Relaxed structures: amorphous Co65Fe25B10

A learned potential made each cell by melting and quenching, and DFT then relaxed it at 0 K.

A cell of the glass, with its volume free (B10Co64Fe25), relaxed in r2SCAN:
99
Lattice="10.1878 0 0 0 10.1878 0 0 0 10.1878" pbc="T T T"
Fe 10.184 0.631 0.075
Co 2.029 7.094 0.195
Co 9.896 8.023 0.214
Fe 7.309 8.049 0.341
Co 3.615 9.245 0.327
Co 7.573 2.26 0.437
Co 4.033 5.494 0.449
B 7.24 4.39 0.536
Fe 9.375 3.835 0.875
Co 8.394 6.081 0.992
Fe 1.85 4.595 1.169
Co 5.386 3.657 1.27
Fe 4.866 7.564 1.259
Co 1.381 2.136 1.396
Co 3.764 1.126 1.552
B 9.497 1.879 1.567
Co 5.868 9.678 1.563
Fe 8.463 10.117 1.562
Fe 1.623 9.637 1.65
Co 0.355 6.135 1.909
Fe 6.308 5.879 2.066
Co 2.612 7.318 2.359
Fe 5.834 1.73 2.537
Co 3.316 3.198 2.528
Co 7.566 4.039 2.476
Co 9.598 8.277 2.468
Fe 4.085 5.461 2.902
Fe 7.28 8.046 2.945
B 7.111 0.171 3.048
B 2.347 1.197 2.973
Co 8.15 1.895 2.977
Co 10.185 3.532 2.98
Co 3.726 9.405 2.965
Fe 0.179 0.759 3.175
B 0.882 6.977 3.599
Co 1.819 5.134 3.719
Fe 8.927 6.068 3.7
Co 4.999 7.558 3.771
Co 5.482 3.64 3.962
Co 4.055 1.39 4.2
B 3.384 3.929 4.338
Co 1.786 2.571 4.449
Co 5.859 9.7 4.406
Co 8.465 9.873 4.402
Co 6.523 5.805 4.521
Co 0.321 8.621 4.539
Co 1.953 10.139 4.494
Co 7.931 3.998 4.645
Fe 2.751 7.302 4.706
Co 9.435 2.14 4.838
Fe 6.908 1.746 5.02
Co 0.003 4.389 5.168
Co 4.361 5.441 5.381
Co 7.212 7.851 5.364
Co 3.79 9.233 5.535
Fe 0.657 6.604 5.742
Co 3.905 3.004 5.989
Fe 2.215 4.676 6.132
Co 10.04 0.243 6.191
Co 8.595 5.956 6.349
Co 5.117 7.536 6.316
Fe 5.186 0.744 6.362
Co 2.646 1.09 6.395
Co 6.035 3.627 6.428
Co 9.164 8.217 6.447
B 8.492 1.536 6.524
Fe 0.546 2.609 6.673
Fe 1.615 8.897 6.75
Co 7.464 10.033 6.671
Co 8.46 3.509 6.789
Co 2.96 6.817 6.979
Fe 6.458 5.751 7.301
Co 0.239 4.825 7.627
Co 4.304 4.784 7.836
Co 6.908 1.931 7.904
Co 2.442 3.118 7.921
Fe 6.717 8.222 8.009
Fe 3.89 9.517 8.029
Co 1.141 0.821 8.062
Co 4.416 2.015 8.119
Co 0.672 7.211 8.154
B 5.883 0.137 8.254
Co 9.168 1.72 8.447
Co 9.357 9.287 8.446
Co 8.486 6.768 8.641
B 2.626 7.854 8.601
Co 8.247 4.332 8.931
Co 2.299 5.347 8.856
Co 4.546 7.309 8.911
Fe 5.9 3.639 9.144
Fe 0.734 3.131 9.392
Co 1.477 9.21 9.368
Co 7.508 0.077 9.498
B 5.536 9.197 9.634
Co 2.637 1.138 9.665
Co 0.122 5.648 9.825
Co 6.287 5.942 9.75
Co 5.369 1.237 10.063
Co 3.441 3.245 10.124

A cell of the glass, with its volume free (B10Co66Fe25), relaxed in r2SCAN:
101
Lattice="10.2417 0 0 0 10.2417 0 0 0 10.2417" pbc="T T T"
Fe 3.913 9.53 0.038
Co 7.192 0.05 0.102
Co 6.683 6.57 0.129
B 0.563 0.791 0.185
Fe 7.605 4.264 0.335
Fe 1.586 9.089 0.303
Fe 1.242 2.693 0.408
B 4.732 7.542 0.512
Co 3.343 4.295 0.58
Fe 1.023 5.259 0.711
Fe 2.871 6.82 0.679
Co 8.312 8.181 0.79
Co 5.206 0.727 1.347
Co 6.02 8.656 1.433
Co 9.857 9.762 1.438
Fe 2.436 0.793 1.512
Co 7.364 2.05 1.532
Co 5.466 3.304 1.49
Co 5.06 5.699 1.504
Fe 8.965 6.043 1.57
Co 9.405 3.746 1.886
Co 0.994 7.417 1.885
Co 0.057 1.601 2.273
Co 3.52 8.564 2.282
Co 3.559 2.621 2.518
Co 1.532 3.643 2.497
Fe 7.72 10.11 2.579
Co 7.021 4.871 2.745
Co 2.799 5.645 2.747
Co 7.289 7.258 2.927
Co 9.447 8.149 3.11
Fe 1.331 9.541 3.185
Co 5.75 1.618 3.407
Co 0.341 5.552 3.354
Co 5.034 6.948 3.422
Co 3.745 0.313 3.541
Fe 8.244 2.249 3.595
Fe 4.765 4.373 3.629
Fe 5.777 9.363 3.769
Co 1.826 1.586 3.906
Co 9.514 0.303 4.134
Co 1.947 7.451 4.093
Co 0.158 3.06 4.431
Fe 8.605 4.466 4.483
Co 6.456 3.18 4.847
Co 2.345 4.138 4.754
Co 7.884 8.751 4.838
Fe 9.062 6.713 4.907
Co 3.975 2.438 4.98
Fe 6.458 5.717 5.101
Co 3.662 6.118 5.085
Co 4.1 8.502 5.135
Co 7.218 0.744 5.241
B 6.066 7.788 5.226
Co 0.268 8.649 5.349
Co 2.334 9.982 5.409
Fe 0.877 5.822 5.726
Co 4.951 0.567 5.764
Co 0.417 1.084 5.988
B 2.102 2.168 5.956
Co 8.645 2.402 6.123
Co 4.856 4.345 6.259
B 7.264 4.052 6.416
Co 2.259 7.658 6.446
B 2.986 3.489 6.681
Co 7.524 7.123 6.715
Fe 8.896 9.818 6.718
Co 0.618 3.611 6.779
Co 6.251 9.211 6.783
Co 8.931 5.077 6.857
Co 4.985 6.991 6.934
Co 6.109 2.388 7.081
B 1.984 0.809 7.204
Fe 2.908 5.434 7.246
Co 3.646 1.778 7.416
Co 9.801 7.529 7.369
Fe 3.704 9.443 7.465
Co 1.018 9.359 7.655
Co 6.518 4.882 8.137
Co 7.641 0.858 8.153
Fe 0.095 1.666 8.25
Co 8.217 3.179 8.222
Co 0.805 5.756 8.261
B 6.478 6.849 8.379
Co 4.403 3.749 8.507
Co 5.277 0.574 8.646
Co 2.078 3.483 8.679
Fe 2.621 7.595 8.699
Co 7.803 8.441 8.717
Co 8.558 6.095 8.983
Co 5.44 8.417 9.022
Co 2.208 0.747 9.178
Fe 4.54 6.099 9.204
Fe 9.56 9.785 9.247
B 2.545 5.439 9.32
Fe 9.868 4.091 9.434
Co 6.336 2.492 9.569
Co 0.066 7.507 9.799
Co 3.868 2.057 10.128
B 5.476 4.438 10.053
Co 8.991 1.858 10.207

A cell of the glass, with its volume free (B10Co64Fe25), relaxed in r2SCAN:
99
Lattice="10.1897 0 0 0 10.1897 0 0 0 10.1897" pbc="T T T"
Fe 0.143 6.695 0.365
Co 4.319 9.085 0.447
Co 7.547 0.684 0.553
Fe 4.832 6.12 0.601
Co 2.437 7.583 0.583
Co 5.196 1.837 0.655
Co 7.393 5.841 0.688
Fe 7.477 3.131 0.797
Co 3.66 4.145 0.795
Co 9.52 4.553 0.79
Co 8.31 8.161 0.924
Fe 2.062 9.927 0.89
Co 2.396 2.115 1.041
B 0.481 2.928 1.159
Fe 1.593 4.707 1.661
Co 0.145 1.027 1.777
B 8.826 9.887 1.873
Co 5.655 4.274 1.982
Co 0.343 8.655 1.953
Fe 6.325 9.526 2.024
Co 4.121 7.682 2.252
Co 3.97 0.392 2.392
Co 9.321 6.561 2.448
Co 6.496 2.087 2.606
Co 9.056 2.901 2.603
Fe 6.444 7.005 2.626
B 1.969 0.899 2.713
Fe 7.766 4.808 2.78
Co 1.775 6.742 2.753
Co 1.205 2.719 3.148
Fe 3.657 2.784 3.098
Co 3.871 5.359 3.143
Fe 2.36 8.998 3.421
Co 8.345 0.854 3.498
Fe 8.368 8.622 3.486
B 4.865 8.938 3.486
B 2.178 4.432 3.728
Co 0.023 4.772 3.74
Co 0.398 0.096 4.087
Co 5.864 0.474 4.065
Co 5.652 3.502 4.244
Co 0.259 7.767 4.312
Co 6.117 5.697 4.624
Co 8.391 6.46 4.648
Co 2.481 1.179 4.655
Fe 3.92 7.266 4.676
Co 7.959 4.072 4.945
Fe 6.269 8.23 4.935
Co 9.751 2.44 4.965
Co 1.819 6 5.029
Co 4.046 9.835 5.044
B 7.501 9.946 4.995
Co 7.141 1.959 5.321
Co 1.722 3.329 5.419
Fe 3.807 4.607 5.533
Co 4.477 2.142 5.697
B 0.033 9.205 5.815
Co 1.991 8.765 5.976
Co 9.901 4.767 6.052
Fe 8.326 8.397 6.227
Fe 8.841 0.626 6.297
Co 1.029 0.86 6.463
Fe 6.081 0.223 6.574
Co 5.252 6.334 6.615
Co 0.044 6.996 6.554
Fe 6.143 3.925 6.831
Co 7.826 5.791 6.882
Co 4.409 8.604 6.879
Co 2.943 6.806 6.999
Co 3.343 0.486 7.092
Co 8.405 3.094 7.069
Fe 1.741 4.867 7.269
Co 2.714 2.658 7.511
Co 0.35 2.803 7.534
Co 6.528 8.01 7.641
Co 0.075 9.219 7.85
Co 4.965 2.167 8.088
Fe 4.099 4.717 8.2
B 9.463 0.985 8.256
Co 10.014 5.306 8.53
Co 1.192 7.223 8.468
Co 7.906 9.736 8.522
Fe 7.191 1.848 8.615
Co 2.64 9.03 8.617
Co 6.264 5.95 8.729
Fe 8.615 7.347 8.741
Fe 5.48 9.976 8.829
Co 1.236 0.994 8.937
Co 4.332 7.363 8.881
Fe 7.981 4.372 8.953
B 3.562 2.971 9.443
Fe 3.471 0.917 9.494
Co 1.44 3.542 9.542
Co 2.435 5.644 9.546
Co 5.727 3.876 9.672
Co 9.4 2.292 9.836
B 0.914 8.687 9.835
Co 6.333 8.034 10.113
Co 9.674 9.965 10.109

A cell of the glass, with its volume free (B10Co66Fe25), relaxed in r2SCAN:
101
Lattice="10.2514 0 0 0 10.2514 0 0 0 10.2514" pbc="T T T"
Fe 5.321 4.419 0.039
Co 9.65 0.314 0.071
Fe 0.298 4.029 0.238
Co 4.895 0.674 0.296
Co 7.543 1.225 0.287
Co 3.476 2.595 0.282
Co 8.978 5.826 0.412
Fe 1.021 6.561 0.365
Co 1.261 1.569 0.489
Co 7.826 3.703 0.646
Co 7.674 8.837 0.742
Co 2.706 7.831 1.344
Co 2.841 10.154 1.284
Co 6.869 6.468 1.415
Co 5.161 8.569 1.415
Co 5.638 2.556 1.511
Fe 4.414 6.297 1.491
Co 0.581 9.135 1.725
Co 9.679 2.417 1.872
Co 1.754 3.401 2.024
B 2.228 5.615 1.97
Co 6.334 0.279 2.085
Co 3.88 4.225 2.101
Co 9.17 7.418 2.211
Co 8.845 0.021 2.323
Co 3.658 1.69 2.446
Co 0.111 5.074 2.394
B 8.365 5.451 2.413
Co 6.351 4.48 2.601
Co 7.597 2.169 2.663
Co 1.17 7.151 3.03
B 5.596 7.236 2.989
Co 7.196 8.46 3.045
Fe 1.155 1.124 3.052
Co 2.226 9.346 3.534
Co 4.649 9.705 3.465
Fe 3.481 7.41 3.727
B 2.409 2.815 3.83
Co 8.514 4.026 3.855
Co 5.678 1.633 4.041
Co 2.321 5.1 4.034
Co 7.323 6.272 4.028
Fe 9.835 8.973 4.11
Co 4.279 3.421 4.157
Fe 0.474 3.483 4.232
Co 4.963 5.699 4.166
Co 9.403 1.458 4.264
Co 9.779 6.123 4.442
Fe 7.364 10.236 4.467
Co 3.222 1.117 4.664
B 7.546 2.209 4.657
Fe 5.656 8.131 4.993
Co 6.452 3.92 5.071
Co 1.419 7.656 5.345
B 5.263 0.196 5.465
Co 8.203 7.915 5.565
Co 3.563 9.241 5.648
Co 1.078 10.145 5.553
Co 2.399 3.317 5.875
Fe 4.691 2.292 6.228
Fe 8.644 3.114 6.162
Co 4.327 4.625 6.174
Co 3.465 6.802 6.23
Co 8.951 0.293 6.324
Co 8.293 5.453 6.336
Co 6.125 6.238 6.341
B 9.922 6.844 6.314
Co 6.8 1.566 6.422
Co 0.421 2.105 6.354
Fe 0.438 4.783 6.508
Fe 6.697 9.392 6.767
Fe 2.584 1.165 6.924
Co 10.076 8.656 7.175
Fe 6.494 3.936 7.454
Co 4.896 8.036 7.584
Fe 2.413 8.985 7.562
Co 4.77 0.343 7.719
Co 2.564 4.955 7.663
Co 1.321 6.885 7.69
Co 7.421 7.532 8.008
Co 0.528 0.519 8.146
B 6.859 0.683 8.238
Co 3.823 3.058 8.248
Co 8.554 1.784 8.289
Co 4.807 5.534 8.267
Co 9.459 6.356 8.333
Fe 1.283 2.939 8.485
Fe 9.147 4.015 8.487
Fe 8.452 9.616 8.594
B 0.853 5.108 8.79
Fe 5.89 2.299 9.13
Fe 7.262 5.466 9.135
Fe 3.118 6.957 9.115
Co 2.832 0.807 9.167
Co 6.196 9.377 9.342
Co 3.912 9.004 9.632
Co 5.645 7.122 9.742
Fe 1.384 9.105 9.751
Co 9.556 8.04 9.925
B 9.5 2.351 9.989
Fe 2.668 4.755 10.155
